Relaxed surfaces of Na2MgAlGe2 (P-4m2)

Miller indices refer to the conventional cell with roughly a = 4.3 Å, c = 7.2 Å. A slab's termination, or an adsorbate's site, needn't be the most stable one. Unless it was free, the lattice is the bulk crystal's, which may come from another functional.

A (001) slab (1 Al, 2 Ge, 1 Mg and 2 Na atoms), relaxed in RPBE:
6
Lattice="4.2768 0 0 0 4.2768 0 0 0 20.4341" pbc="T T F"
Na 0 2.138 7.492
Ge 2.138 0 8.464
Mg 0 0 10.217
Al 2.138 2.138 10.217
Ge 0 2.138 11.971
Na 2.138 0 12.942

A (001) slab with H added as an adsorbate (2 Al, 4 Ge, 1 H, 2 Mg and 4 Na atoms), relaxed in RPBE with the first 8 atoms held:
13
Lattice="4.2768 4.2768 0 -4.2768 4.2768 0 0 0 20.4341" pbc="T T F"
Na 0 2.138 6.242
Na 0 6.415 6.242
Ge -2.138 4.277 7.214
Ge 2.138 4.277 7.214
Mg 0 0 8.967
Al -2.138 2.138 8.967
Al 2.138 2.138 8.967
Mg 0 4.277 8.967
Ge 0 2.136 10.528
Ge 0.001 6.413 10.724
Na -2.138 4.276 11.593
Na 2.141 4.273 11.593
H -0.005 2.152 12.137

A (001) slab with H added as an adsorbate (2 Al, 4 Ge, 1 H, 2 Mg and 4 Na atoms), relaxed in RPBE with the first 8 atoms held:
13
Lattice="4.2768 4.2768 0 -4.2768 4.2768 0 0 0 20.4341" pbc="T T F"
Na 0 2.138 6.242
Na 0 6.415 6.242
Ge -2.138 4.277 7.214
Ge 2.138 4.277 7.214
Mg 0 0 8.967
Al -2.138 2.138 8.967
Al 2.138 2.138 8.967
Mg 0 4.277 8.967
Ge 0 6.37 10.703
Ge 0 2.221 10.793
H 0 0.574 10.985
Na -2.082 4.244 11.73
Na 2.082 4.244 11.73

A (001) slab with OH added as an adsorbate (2 Al, 4 Ge, 1 H, 2 Mg, 4 Na and 1 O atoms), relaxed in RPBE with the first 8 atoms held:
14
Lattice="4.2768 4.2768 0 -4.2768 4.2768 0 0 0 20.4341" pbc="T T F"
Na 0 2.138 6.242
Na 0 6.415 6.242
Ge -2.138 4.277 7.214
Ge 2.138 4.277 7.214
Mg 0 0 8.967
Al -2.138 2.138 8.967
Al 2.138 2.138 8.967
Mg 0 4.277 8.967
Ge 0 2.07 10.628
Ge 0 6.418 10.688
Na -2.007 4.211 11.76
Na 2.007 4.211 11.76
O 0 3.044 12.474
H 0 2.327 13.133

A (001) slab with OH added as an adsorbate (2 Al, 4 Ge, 1 H, 2 Mg, 4 Na and 1 O atoms), relaxed in RPBE with the first 8 atoms held:
14
Lattice="4.2768 4.2768 0 -4.2768 4.2768 0 0 0 20.4341" pbc="T T F"
Na 0 2.138 6.242
Na 0 6.415 6.242
Ge -2.138 4.277 7.214
Ge 2.138 4.277 7.214
Mg 0 0 8.967
Al -2.138 2.138 8.967
Al 2.138 2.138 8.967
Mg 0 4.277 8.967
Ge 0 2.138 10.546
Ge 0 6.415 10.715
Na -2.138 4.277 11.82
Na 2.138 4.277 11.82
O 0 2.138 12.616
H 0 2.138 13.589
